Relaxed point defects in Y2Hf2O7 (Fd-3m)

Each is one defect in a periodic cell, named by the atoms that it adds and removes. Nearby atoms may have rearranged, and its site needn't be the most stable one. Unless it was free, the lattice is the bulk crystal's, which may come from another functional.

One interstitial Cl atom (ClHf16O56Y16, charge -1), loosely relaxed in r2SCAN:
89
Lattice="0 10.4574 0 -10.4574 0 0 0 0 10.4574" pbc="T T T"
Y -10.36 0.034 0.046
Hf -2.587 2.674 0.021
Hf -10.275 5.342 0.006
Y -2.536 8.129 0.041
Hf -7.871 7.793 0.079
Y -7.878 2.646 0.165
O -1.48 4.237 0.613
O -1.02 6.706 1.036
O -6.441 9.074 0.999
O -4.038 3.695 1.212
O -3.766 6.735 1.197
O -6.133 1.259 1.337
O -8.993 6.504 1.328
O -9.069 9.012 1.294
O -3.795 9.684 1.331
O -9.089 1.261 1.413
O -1.568 1.484 1.366
O -9.446 3.997 1.406
O -1.185 9.291 1.62
Cl -6.349 6.242 1.694
O -6.97 3.63 2.068
Y -2.461 5.364 2.33
Hf -10.352 7.775 2.43
Hf -5.269 2.678 2.564
Y -7.758 10.383 2.631
Hf -2.467 0.122 2.659
Hf -8.276 5.08 2.736
Y -4.882 8.199 2.651
Y -10.402 2.425 2.806
O -3.678 1.596 3.276
O -1.616 7.253 3.503
O -1.41 3.956 3.826
O -9.539 6.378 3.796
O -4.496 4.017 3.906
O -9.427 8.993 3.88
O -1.169 0.835 4.037
O -6.48 9.04 4.013
O -3.511 9.392 3.997
O -6.298 1.634 4.064
O -9.015 3.739 4.05
O -8.969 1.157 4.319
O -7.042 5.707 4.296
O -4.211 6.76 4.373
Y -2.911 2.846 5.059
Y -7.977 7.629 5.145
Hf -2.612 7.83 5.142
Hf -7.707 2.573 5.228
Hf -10.272 10.3 5.233
Hf -5.329 5.288 5.277
Y -10.45 4.969 5.367
Y -5.311 10.359 5.454
O -1.249 9.073 6.058
O -1.715 6.361 6.223
O -6.427 3.789 6.296
O -3.855 4.407 6.423
O -7.079 1.207 6.536
O -3.859 1.319 6.539
O -9.142 6.362 6.547
O -9.003 9.288 6.537
O -9.049 3.448 6.619
O -3.832 8.769 6.558
O -6.138 6.524 6.712
O -0.406 1.007 6.765
O -1.28 3.705 6.874
O -6.376 9.241 7.136
Y -2.362 10.386 7.637
Hf -2.454 5.185 7.725
Y -7.811 5.058 7.825
Hf -10.37 2.556 7.945
Y -10.246 7.747 7.89
Hf -5.126 7.872 7.915
Hf -7.864 10.409 7.901
Y -5.157 2.546 7.994
O -3.693 6.556 8.641
O -0.97 5.992 8.847
O -9.091 1.262 8.951
O -3.465 3.893 8.999
O -6.473 0.849 9.111
O -1.351 1.734 9.142
O -1.155 9.168 9.069
O -9.393 3.884 9.227
O -8.703 9.062 9.203
O -4.16 9.213 9.182
O -6.419 3.935 9.282
O -8.908 6.49 9.285
O -6.262 7.093 9.42
O -4.012 1.442 9.738
Y -4.837 5.323 10.153
Hf -5.221 10.453 10.453

One interstitial Cl atom (ClHf16O56Y16, charge +1), loosely relaxed in r2SCAN:
89
Lattice="0 10.4574 0 -10.4574 0 0 0 0 10.4574" pbc="T T T"
Hf -2.594 2.64 0.007
Y -7.542 2.679 0.225
O -6.579 9.35 0.786
O -1.036 3.77 0.895
O -8.856 4.459 0.922
O -3.886 9.688 1.132
O -1.662 1.194 1.244
O -9.083 1.3 1.228
O -5.843 1.48 1.177
O -3.715 6.647 1.323
O -0.621 6.334 1.363
O -6.889 6.689 1.37
O -9.09 8.619 1.428
O -3.673 3.476 1.571
O -1.362 8.951 1.723
O -6.408 3.954 1.768
Y -2.228 5.128 2.33
Y -5.252 8.33 2.257
Hf -7.888 5.211 2.464
Y -0.041 2.427 2.631
Hf -0.014 7.753 2.647
Hf -2.56 10.354 2.569
Hf -5.139 2.6 2.718
Y -8.073 10.318 2.661
Cl -4.919 5.969 3.079
O -3.924 1.141 3.533
O -8.684 3.726 3.585
O -9.072 6.46 3.636
O -6.584 1.615 3.811
O -3.536 8.874 3.751
O -1.291 0.833 3.866
O -1.294 3.827 3.859
O -1.487 6.782 3.891
O -6.61 9.064 3.852
O -6.355 5.66 4
O -9.651 9.086 3.964
O -9.172 1.179 4.273
O -4.421 3.674 4.384
Hf -7.911 2.578 5.085
Y -5.328 0.008 5.201
Y -2.63 2.486 5.176
Y -0.107 5.221 5.28
Y -7.951 7.838 5.325
Hf -2.629 7.823 5.312
Hf -0.048 10.428 5.277
Hf -5.248 4.986 5.704
O -9.455 3.352 6.133
O -1.38 9.138 6.09
O -3.906 6.474 6.195
O -6.773 3.854 6.32
O -7.007 1.23 6.419
O -3.957 9.015 6.422
O -4.052 1.324 6.471
O -1.095 1.273 6.478
O -6.429 6.501 6.529
O -9.201 9.443 6.532
O -9.178 6.477 6.568
O -1.435 6.597 6.576
O -1.525 3.956 6.809
O -6.57 9.109 6.891
O -4.197 4.109 7.129
Hf -5.15 7.786 7.614
Hf -0.117 2.677 7.676
Y -2.726 0.063 7.75
Y -5.492 2.457 7.785
Hf -2.68 5.387 7.79
Hf -7.896 10.418 7.792
Y -0.007 7.811 7.867
Y -7.827 5.369 7.974
O -9.307 1.268 8.416
O -9.626 4.055 8.801
O -3.925 6.67 8.868
O -4.342 9.231 8.997
O -6.668 0.969 9.123
O -1.309 1.8 9.119
O -6.479 6.999 9.137
O -1.32 9.271 9.068
O -6.456 3.978 9.236
O -1.309 6.315 9.16
O -8.775 9.25 9.218
O -3.959 1.488 9.394
O -3.144 4.299 9.521
O -9.127 6.609 9.492
Y -10.441 0.227 10.176
Hf -5.212 0.119 10.276
Hf -10.423 5.194 10.27
Y -2.615 7.982 10.327
Y -5.102 5.362 10.379
Hf -7.834 7.891 10.436

One interstitial Cl atom (ClHf16O56Y16, atomic moments summing to 0.9 μB), loosely relaxed in r2SCAN:
89
Lattice="0 10.4574 0 -10.4574 0 0 0 0 10.4574" pbc="T T T"
Hf -2.635 2.596 0.013
Y -2.541 8.109 0.038
Y -10.35 0.022 0.056
Y -7.819 2.545 0.062
Hf -7.859 7.8 0.069
O -1.373 4.167 0.658
O -1.028 6.667 1.038
O -6.44 9.07 0.99
O -4.008 3.698 1.213
O -3.761 6.727 1.214
O -8.97 6.483 1.298
O -9.068 8.995 1.296
O -3.799 9.692 1.325
O -6.09 1.241 1.371
O -9.071 1.265 1.408
O -1.563 1.488 1.369
O -9.617 4 1.439
O -1.192 9.283 1.625
Cl -6.336 6.249 1.704
O -7.034 3.625 1.963
Y -2.498 5.391 2.433
Hf -10.359 7.766 2.422
Hf -5.291 2.705 2.568
Y -7.763 10.379 2.626
Hf -2.478 0.12 2.66
Hf -8.278 5.077 2.74
Y -4.879 8.205 2.654
Y -10.393 2.383 2.842
O -3.701 1.602 3.254
O -1.61 7.249 3.515
O -1.4 3.946 3.834
O -9.538 6.369 3.776
O -4.461 4.049 3.889
O -9.449 8.984 3.878
O -8.996 3.725 4.047
O -6.484 9.049 4.016
O -3.506 9.396 4.001
O -1.184 0.829 4.051
O -6.302 1.695 4.077
O -8.96 1.137 4.35
O -7.04 5.695 4.27
O -4.183 6.745 4.355
Y -2.897 2.826 5.057
Y -7.981 7.623 5.129
Hf -2.609 7.842 5.151
Hf -10.284 10.288 5.242
Hf -7.723 2.57 5.259
Hf -5.329 5.292 5.27
Y -10.444 4.971 5.365
Y -5.298 10.357 5.456
O -1.227 9.046 6.098
O -1.729 6.347 6.21
O -6.456 3.828 6.285
O -3.85 1.317 6.528
O -3.904 4.362 6.469
O -9.148 6.374 6.535
O -8.974 9.309 6.531
O -7.002 1.251 6.589
O -9.067 3.453 6.628
O -3.835 8.771 6.553
O -6.141 6.569 6.668
O -0.423 1.02 6.757
O -1.299 3.705 6.859
O -6.345 9.287 7.194
Hf -2.461 5.189 7.716
Y -2.369 10.393 7.662
Y -7.81 5.079 7.818
Hf -10.392 2.566 7.947
Y -5.169 2.585 7.929
Y -10.255 7.78 7.854
Hf -5.121 7.87 7.914
Hf -7.86 10.423 7.906
O -3.684 6.564 8.648
O -0.975 5.982 8.847
O -9.122 1.261 8.935
O -1.372 1.719 9.137
O -3.385 3.917 9.057
O -1.151 9.161 9.081
O -6.544 0.908 9.197
O -9.37 3.887 9.24
O -6.395 3.94 9.248
O -8.696 9.08 9.207
O -4.157 9.215 9.185
O -8.908 6.522 9.253
O -6.265 7.069 9.406
O -4.03 1.429 9.679
Y -4.833 5.322 10.165
Hf -10.232 5.394 10.41
Hf -5.23 10.441 10.454

Ni in place of one Hf atom (Hf15NiO56Y16, charge -2), loosely relaxed in r2SCAN:
88
Lattice="0 10.4574 0 -10.4574 0 0 0 0 10.4574" pbc="T T T"
Hf -5.237 0.015 0.046
Y -7.719 2.775 0.034
Hf -10.442 5.225 0.04
Hf -2.54 2.559 0.093
Hf -7.901 7.91 0.086
Y -2.482 7.962 0.366
O -1.199 3.875 1.009
O -6.574 9.232 1.002
O -8.952 4.536 1.215
O -3.899 6.534 1.232
O -1.647 1.144 1.312
O -9.081 1.385 1.254
O -5.99 1.437 1.283
O -0.858 6.579 1.307
O -9.296 8.798 1.315
O -3.882 9.586 1.308
O -6.982 6.631 1.425
O -3.786 3.387 1.484
O -6.418 4.007 1.501
O -1.533 8.919 2.21
Y -2.62 5.108 2.641
Y -5.319 7.834 2.634
Y -7.895 10.412 2.64
Hf -2.687 0.037 2.735
Y -0.079 2.482 2.68
Hf -10.411 7.776 2.74
Hf -5.28 2.751 2.772
Hf -7.683 5.175 2.75
O -3.978 1.351 3.633
O -9.087 6.473 3.606
O -6.601 1.435 3.826
O -9.017 3.843 3.776
O -1.3 3.826 3.934
O -6.61 9.156 3.92
O -1.319 0.899 3.976
O -3.978 3.921 4.006
O -6.531 6.487 3.98
O -1.236 6.769 4.035
O -9.543 9.132 3.981
O -3.677 9.205 4.031
O -3.912 6.535 4.075
O -6.51 3.953 4.152
O -9.169 1.289 4.309
Ni -5.203 5.254 4.266
Hf -7.838 2.623 5.009
Y -5.294 0.043 5.149
Y -10.399 5.148 5.13
Hf -2.694 7.751 5.15
Y -2.648 2.623 5.327
Y -7.842 7.821 5.297
Hf -0.02 10.424 5.321
O -1.357 9.09 6.122
O -6.831 1.602 6.516
O -8.882 3.644 6.49
O -3.89 1.094 6.583
O -0.779 1.345 6.585
O -1.959 6.534 6.608
O -9.371 6.574 6.562
O -3.921 8.521 6.596
O -9.106 9.682 6.594
O -3.913 3.875 6.709
O -6.587 6.558 6.685
O -6.459 9.28 6.846
O -1.198 3.998 6.853
Hf -7.719 0.126 7.784
Hf -10.348 2.736 7.778
Hf -2.749 5.087 7.812
Y -0.341 7.597 7.839
Hf -5.376 7.726 7.787
Y -2.857 10.125 7.85
Y -5.029 2.506 8.018
Y -7.965 5.438 7.992
O -4.142 6.332 8.546
O -9.037 1.427 8.678
O -6.508 3.971 9.006
O -6.418 0.984 9.14
O -9.488 4.042 9.122
O -4.47 9.08 9.145
O -1.39 6.002 9.155
O -1.076 1.982 9.254
O -3.532 3.891 9.337
O -6.585 6.941 9.297
O -1.292 9.163 9.252
O -8.46 9.393 9.268
O -9.277 6.716 9.53
O -3.751 1.188 9.559
Y -10.249 0.212 10.197
Y -5.228 5.311 10.365

Ni in place of one Hf atom (Hf15NiO56Y16), loosely relaxed in r2SCAN:
88
Lattice="0 10.4574 0 -10.4574 0 0 0 0 10.4574" pbc="T T T"
Hf -5.328 0.013 0.033
Y -7.78 2.605 0.049
Hf -10.448 5.21 0.004
Hf -7.771 7.781 0.043
Y -10.398 10.194 0.183
O -1.204 3.746 0.724
O -6.639 9.21 1.037
O -1.73 1.167 1.104
O -9.289 8.433 1.217
O -9.123 1.211 1.338
O -9.091 4.254 1.268
O -3.908 6.618 1.283
O -3.932 9.584 1.286
O -6.083 1.381 1.431
O -3.874 3.679 1.356
O -6.518 3.913 1.497
O -0.799 6.275 1.524
O -6.901 6.576 1.536
O -1.302 9.062 1.8
Y -0.071 2.659 2.422
Y -5.18 8.027 2.547
Hf -2.601 0.007 2.608
Hf -7.84 5.067 2.614
Y -2.688 5.339 2.712
Hf -0.028 7.727 2.693
Y -7.672 0.188 2.783
Hf -5.219 2.881 2.782
O -3.726 1.544 3.322
O -9.003 6.471 3.653
O -1.144 0.963 3.757
O -8.927 3.747 3.831
O -1.271 3.933 3.794
O -9.526 9.118 3.891
O -3.58 9.179 3.937
O -6.329 1.653 4.017
O -6.453 4.422 4.016
O -1.439 6.868 4.023
O -6.548 9.123 3.996
O -4.343 6.562 4.085
O -4.051 4.014 4.307
O -8.844 1.208 4.569
Y -2.465 2.51 5.041
Hf -10.393 0.009 5.152
Hf -7.59 2.808 5.189
Y -10.37 5.146 5.176
Ni -5.224 5.252 5.238
Hf -2.806 7.732 5.332
Y -8.004 7.963 5.325
Y -5.291 10.379 5.416
O -1.499 9.31 5.864
O -6.4 6.498 6.141
O -0.845 1.379 6.401
O -6.089 3.945 6.391
O -4.006 6.054 6.444
O -3.867 1.38 6.48
O -9.012 3.62 6.484
O -6.876 1.353 6.604
O -9.195 6.51 6.59
O -3.97 8.853 6.632
O -9.265 9.467 6.607
O -1.576 6.801 6.721
O -1.413 4.027 6.77
O -6.601 9.073 6.94
Y -2.404 0.113 7.616
Hf -5.236 7.6 7.675
Hf -7.907 0.006 7.845
Hf -10.451 2.69 7.771
Y -7.828 5.187 7.848
Hf -2.585 5.383 7.834
Y -5.286 2.454 7.964
Y -10.407 7.755 7.963
O -9.291 1.266 8.6
O -1.494 1.934 8.881
O -3.905 6.575 8.927
O -3.609 3.92 8.962
O -9.535 3.937 9.089
O -6.556 6.77 9.07
O -1.337 9.201 9.13
O -6.66 0.934 9.228
O -6.551 3.863 9.174
O -1.326 6.125 9.218
O -4.715 8.987 9.231
O -8.641 9.167 9.249
O -4.004 1.264 9.567
O -9.138 6.528 9.559
Y -2.898 7.992 10.333
Hf -2.663 2.586 10.382
Y -5.161 5.179 10.429

Ni in place of one Hf atom (Hf15NiO56Y16, charge -4, atomic moments summing to 2 μB), loosely relaxed in r2SCAN:
88
Lattice="0 10.4574 0 -10.4574 0 0 0 0 10.4574" pbc="T T T"
Y -0.003 0.018 0.016
Y -7.831 2.621 0.026
Y -5.216 5.218 0.008
Hf -0.037 5.206 0.026
Y -2.628 7.842 0.014
Hf -7.823 7.864 0.019
Hf -5.129 0.106 0.104
Hf -2.736 2.493 0.111
O -1.315 3.855 0.933
O -6.531 9.192 0.915
O -9.148 1.314 1.315
O -6.324 1.32 1.313
O -1.504 1.284 1.282
O -3.931 3.733 1.272
O -9.13 4.333 1.325
O -6.902 6.529 1.287
O -3.925 6.536 1.279
O -0.936 6.547 1.312
O -9.153 8.785 1.309
O -3.916 9.353 1.285
O -6.495 3.902 1.702
O -1.337 9.169 1.674
Hf -2.735 0.112 2.49
Hf -5.082 2.524 2.522
Y -7.83 0.017 2.613
Y -0.041 2.587 2.597
Hf -7.762 5.226 2.643
Hf -0.022 7.873 2.609
Y -2.729 5.215 2.687
Y -5.19 7.788 2.67
O -9.132 6.555 3.457
O -3.93 1.275 3.73
O -1.313 0.932 3.851
O -6.495 1.705 3.898
O -4.208 3.872 3.868
O -1.282 3.935 3.933
O -6.523 6.213 3.922
O -9.582 9.176 3.912
O -6.535 9.155 3.926
O -3.544 9.169 3.878
O -8.705 3.98 3.976
O -1.262 6.946 3.959
O -3.908 6.53 4.206
O -9.135 1.334 4.332
Y -5.215 0.012 5.212
Hf -0.035 0.027 5.202
Hf -7.762 2.645 5.221
Y -2.735 2.697 5.215
Ni -5.202 5.203 5.201
Y -0.005 5.224 5.223
Y -7.703 7.712 5.203
Hf -2.668 7.821 5.184
O -1.337 9.149 6.08
O -6.526 3.921 6.215
O -6.907 1.285 6.522
O -3.929 1.285 6.532
O -0.935 1.308 6.549
O -9.135 3.465 6.549
O -3.912 4.211 6.526
O -9.159 6.535 6.529
O -6.185 6.53 6.527
O -1.782 6.534 6.534
O -3.963 8.744 6.503
O -9.222 9.637 6.595
O -1.268 3.956 6.94
O -6.581 9.126 6.94
Y -7.709 5.203 7.709
Y -2.624 0.024 7.833
Y -5.194 2.669 7.789
Hf -2.669 5.186 7.819
Hf -5.252 7.829 7.827
Hf -7.822 0.022 7.861
Hf -0.02 2.611 7.868
Y -10.412 7.874 7.864
O -3.964 6.505 8.743
O -9.154 1.31 8.783
O -1.341 6.078 9.15
O -6.58 6.939 9.127
O -8.731 9.142 9.139
O -1.297 9.144 9.137
O -6.526 0.915 9.184
O -1.337 1.682 9.167
O -9.582 3.919 9.169
O -6.539 3.928 9.157
O -3.548 3.877 9.164
O -4.336 9.151 9.154
O -3.913 1.284 9.353
O -9.222 6.597 9.638

Ni in place of one Hf atom (Hf15NiO56Y16, charge -3, atomic moments summing to 1 μB), loosely relaxed in r2SCAN:
88
Lattice="0 10.4574 0 -10.4574 0 0 0 0 10.4574" pbc="T T T"
Y -7.713 2.762 0.035
Hf -5.244 0.011 0.065
Hf -2.548 2.555 0.088
Hf -10.441 5.224 0.061
Hf -7.904 7.903 0.087
Y -2.466 7.929 0.383
O -1.208 3.862 0.994
O -6.572 9.208 0.997
O -9.086 1.38 1.241
O -8.967 4.516 1.23
O -3.903 6.519 1.196
O -1.634 1.135 1.291
O -6.024 1.402 1.313
O -0.859 6.563 1.338
O -9.289 8.794 1.318
O -3.87 9.575 1.298
O -6.954 6.584 1.377
O -3.812 3.373 1.461
O -6.441 3.965 1.485
O -1.531 8.909 2.223
Y -7.863 10.425 2.635
Hf -2.689 0.037 2.726
Y -0.067 2.502 2.673
Y -2.675 5.083 2.661
Y -5.318 7.787 2.657
Hf -5.282 2.766 2.808
Hf -7.653 5.164 2.774
Hf -10.402 7.767 2.753
O -3.992 1.32 3.612
O -9.104 6.445 3.582
O -9.038 3.835 3.789
O -6.592 1.408 3.858
O -1.285 3.844 3.933
O -6.586 9.171 3.916
O -1.319 0.91 3.96
O -3.93 3.83 4.001
O -6.611 6.54 3.954
O -3.806 6.623 4.006
O -9.518 9.121 3.99
O -1.17 6.814 4.108
O -3.645 9.252 4.063
O -6.57 3.891 4.157
Ni -5.178 5.277 4.235
O -9.165 1.275 4.255
Hf -7.849 2.607 5.009
Y -5.277 0.036 5.147
Y -10.381 5.15 5.121
Hf -2.674 7.776 5.149
Y -2.634 2.625 5.313
Y -7.834 7.826 5.273
Hf -0.013 10.434 5.303
O -1.343 9.131 6.158
O -0.729 1.396 6.533
O -6.824 1.609 6.537
O -8.874 3.656 6.502
O -3.878 1.103 6.592
O -9.369 6.591 6.565
O -1.977 6.568 6.644
O -3.931 8.535 6.595
O -9.106 9.736 6.594
O -3.907 3.887 6.71
O -6.582 6.545 6.668
O -6.475 9.276 6.848
O -1.19 4.027 6.875
Hf -7.715 0.136 7.79
Hf -10.344 2.748 7.776
Hf -2.754 5.099 7.822
Y -0.346 7.604 7.846
Hf -5.381 7.719 7.773
Y -2.878 10.122 7.869
Y -5.031 2.517 8.014
Y -7.968 5.44 7.983
O -4.166 6.324 8.552
O -9.038 1.436 8.692
O -6.518 3.971 8.995
O -9.499 4.052 9.127
O -4.502 9.086 9.135
O -6.423 0.995 9.158
O -1.096 1.956 9.223
O -1.406 6.028 9.186
O -3.53 3.883 9.33
O -6.608 6.949 9.27
O -1.306 9.159 9.263
O -8.469 9.39 9.266
O -9.289 6.717 9.538
O -3.763 1.182 9.564
Y -10.262 0.212 10.194
Y -5.269 5.313 10.378

Ni in place of one Hf atom (Hf15NiO56Y16, charge -1, atomic moments summing to 1 μB), loosely relaxed in r2SCAN:
88
Lattice="0 10.4574 0 -10.4574 0 0 0 0 10.4574" pbc="T T T"
Hf -5.323 0.013 0.033
Y -7.791 2.608 0.026
Hf -7.763 7.77 0.056
Y -10.403 10.197 0.187
O -1.205 3.743 0.7
O -6.629 9.204 1.032
O -1.738 1.167 1.102
O -9.277 8.46 1.233
O -9.134 1.212 1.332
O -9.103 4.219 1.251
O -3.908 6.621 1.3
O -3.935 9.585 1.297
O -6.108 1.376 1.419
O -3.881 3.674 1.351
O -6.523 3.918 1.431
O -0.779 6.261 1.535
O -6.912 6.573 1.557
O -1.309 9.049 1.793
Y -0.086 2.668 2.423
Hf -2.606 0.008 2.614
Hf -7.859 5.029 2.608
Y -5.162 8.019 2.572
Hf -0.019 7.718 2.696
Y -7.686 0.161 2.768
Hf -5.258 2.873 2.769
Y -2.735 5.345 2.757
O -3.74 1.535 3.312
O -8.995 6.468 3.66
O -1.15 0.96 3.757
O -9.013 3.751 3.828
O -1.301 3.942 3.797
O -6.541 4.26 3.923
O -9.529 9.113 3.899
O -6.334 1.596 4.009
O -1.436 6.878 4.023
O -6.552 9.105 3.998
O -3.574 9.193 3.956
O -4.294 6.587 4.093
O -4.068 3.997 4.277
O -8.858 1.201 4.534
Y -2.491 2.517 5.023
Hf -10.397 0.007 5.153
Hf -7.613 2.8 5.152
Y -10.4 5.166 5.195
Ni -5.226 5.252 5.245
Y -7.984 7.95 5.342
Hf -2.795 7.726 5.364
Y -5.292 10.383 5.409
O -1.485 9.311 5.886
O -6.39 6.514 6.189
O -0.845 1.385 6.394
O -6.153 3.924 6.387
O -3.872 1.39 6.477
O -9.024 3.612 6.471
O -3.914 6.207 6.531
O -6.889 1.338 6.59
O -9.167 6.506 6.6
O -9.254 9.469 6.604
O -1.469 6.777 6.694
O -3.948 8.901 6.65
O -1.428 4.03 6.779
O -6.584 9.082 6.948
Y -2.406 0.112 7.615
Hf -5.199 7.608 7.688
Hf -7.9 0.004 7.844
Hf -0.001 2.698 7.763
Y -7.766 5.178 7.784
Hf -2.576 5.431 7.839
Y -5.306 2.462 7.939
Y -10.375 7.756 7.98
O -9.283 1.276 8.596
O -1.492 1.92 8.88
O -3.601 3.926 8.946
O -3.899 6.575 8.996
O -9.545 3.947 9.073
O -6.543 6.779 9.08
O -1.328 9.208 9.13
O -6.655 0.929 9.221
O -6.547 3.862 9.156
O -1.319 6.179 9.236
O -4.679 9 9.239
O -8.639 9.162 9.25
O -4.012 1.273 9.566
O -9.134 6.534 9.586
Hf -2.671 2.595 10.37
Y -5.159 5.177 10.431
Y -2.874 7.993 10.358
Hf -10.449 5.21 10.454

Co in place of one Hf atom (CoHf15O56Y16, charge -1), loosely relaxed in r2SCAN:
88
Lattice="0 10.4574 0 -10.4574 0 0 0 0 10.4574" pbc="T T T"
Y -2.621 7.842 0.01
O -1.292 3.902 0.905
O -6.557 9.169 0.904
O -9.151 1.31 1.305
O -6.107 1.321 1.32
O -1.721 1.299 1.297
O -3.909 3.543 1.332
O -9.139 4.348 1.325
O -6.918 6.549 1.333
O -3.931 6.532 1.319
O -0.912 6.561 1.283
O -9.158 8.742 1.296
O -3.897 9.551 1.283
O -6.534 3.927 1.679
O -1.298 9.161 1.716
Hf -2.616 0.001 2.615
Hf -5.231 2.65 2.645
Y -0.011 2.617 2.62
Hf 0 7.843 2.612
Y -7.839 10.444 2.61
Hf -7.808 5.229 2.651
Y -2.7 5.226 2.694
Y -5.233 7.755 2.705
O -3.907 1.339 3.538
O -9.123 6.551 3.539
O -1.287 0.903 3.899
O -6.531 1.684 3.925
O -8.775 3.928 3.928
O -1.322 3.928 3.924
O -1.337 6.919 3.902
O -6.531 9.142 3.927
O -3.545 9.121 3.903
O -9.547 9.168 3.897
O -4.375 3.98 3.975
O -6.479 6.086 3.977
O -9.135 1.323 4.344
O -3.979 6.477 4.368
Y -5.227 0.001 5.229
Hf -7.807 2.648 5.228
Y -2.717 2.715 5.22
Co -5.23 5.228 5.225
Y -0.003 5.228 5.227
Y -7.764 7.765 5.224
Hf -2.652 7.806 5.224
Hf 0 10.455 5.227
O -6.479 3.979 6.078
O -1.326 9.134 6.106
O -6.916 1.333 6.547
O -3.924 1.323 6.528
O -3.981 4.369 6.474
O -9.136 6.529 6.527
O -6.085 6.477 6.476
O -1.686 6.526 6.525
O -3.929 8.77 6.527
O -0.897 1.278 6.564
O -9.119 3.541 6.551
O -9.167 9.542 6.553
O -1.339 3.902 6.912
O -6.551 9.122 6.913
Y -7.741 5.222 7.733
Hf -7.843 0 7.839
Y -2.609 0.006 7.824
Hf -0.001 2.615 7.84
Y -5.225 2.689 7.77
Hf -2.652 5.226 7.803
Y -10.442 7.831 7.847
Hf -5.23 7.807 7.804
O -9.158 1.299 8.738
O -3.931 6.526 8.771
O -6.531 3.926 9.134
O -3.543 3.904 9.116
O -1.325 6.105 9.13
O -6.553 6.914 9.118
O -4.347 9.132 9.132
O -1.309 9.147 9.146
O -6.556 0.904 9.165
O -1.298 1.72 9.159
O -9.551 3.896 9.174
O -8.738 9.159 9.155
O -3.904 1.29 9.543
O -9.178 6.564 9.554
Y -7.849 2.622 10.439
Y -5.233 5.236 10.45
Y -0.001 0 10.455
Hf -2.617 2.615 10.455
Hf -0.002 5.229 10.456
Hf -7.843 7.842 10.455
Hf -5.228 10.456 10.454

Co in place of one Hf atom (CoHf15O56Y16, charge +1, atomic moments summing to 1.9 μB), loosely relaxed in r2SCAN:
88
Lattice="0 10.4574 0 -10.4574 0 0 0 0 10.4574" pbc="T T T"
Hf -2.593 2.629 0.039
Y -5.225 5.252 0.012
Hf -7.8 7.86 0.019
Y -2.615 7.888 0.03
Y -10.344 10.392 0.002
Hf -5.234 10.442 0.038
O -1.248 3.962 0.884
O -6.522 9.152 1.002
O -9.108 4.341 1.228
O -0.909 6.57 1.232
O -9.089 1.293 1.288
O -6.11 1.327 1.334
O -6.864 6.537 1.328
O -3.888 6.553 1.324
O -9.163 8.692 1.303
O -3.895 9.529 1.33
O -1.649 1.366 1.373
O -3.839 3.585 1.445
O -6.508 3.915 1.616
O -1.282 9.181 1.712
Y -10.405 2.654 2.5
Y -2.442 5.265 2.454
Hf -2.591 0.02 2.614
Hf -5.252 2.619 2.626
Hf -7.81 5.2 2.595
Hf -0.002 7.83 2.617
Y -7.809 0.003 2.678
Y -5.221 7.822 2.668
O -3.814 1.464 3.548
O -9.22 6.43 3.469
O -8.701 3.819 3.793
O -1.424 6.897 3.823
O -6.497 1.622 3.929
O -1.321 3.867 3.876
O -9.469 9.066 3.944
O -3.544 9.159 3.936
O -1.274 0.798 3.983
O -6.597 6.152 4.028
O -6.509 9.149 3.968
O -4.953 4.083 4.091
O -9.089 1.233 4.351
O -4.11 6.49 4.464
Y -2.382 2.385 5.241
Hf -7.828 2.62 5.182
Y -0.031 5.177 5.215
Co -5.359 5.299 5.246
Y -7.823 7.819 5.231
Hf -2.663 7.794 5.212
Hf -10.386 10.367 5.263
Y -5.206 10.438 5.298
O -1.211 8.977 6.026
O -6.619 4.074 6.137
O -9.251 3.468 6.397
O -6.048 6.502 6.443
O -4.137 4.537 6.496
O -1.695 6.45 6.473
O -9.168 6.506 6.497
O -0.891 1.191 6.586
O -6.877 1.386 6.551
O -3.89 1.358 6.579
O -3.846 8.776 6.584
O -9.108 9.507 6.614
O -1.429 3.812 6.892
O -6.481 9.155 6.923
Y -5.284 2.796 7.668
Y -0.122 7.771 7.733
Hf -10.451 2.607 7.831
Hf -2.671 5.193 7.798
Hf -5.165 7.836 7.839
Hf -7.779 0.033 7.856
Y -7.855 5.286 7.861
Y -2.659 0.101 8.001
O -9.109 1.353 8.718
O -3.9 6.537 8.794
O -9.54 4.002 9.024
O -3.556 3.865 9.12
O -6.536 3.966 9.128
O -1.301 6.096 9.054
O -6.537 6.931 9.1
O -1.279 9.156 9.135
O -6.469 0.961 9.166
O -1.288 1.752 9.175
O -4.342 9.138 9.169
O -8.581 9.29 9.275
O -9.143 6.619 9.515
O -3.798 1.203 9.731
Y -7.743 2.588 10.431
Hf -10.413 5.273 10.372
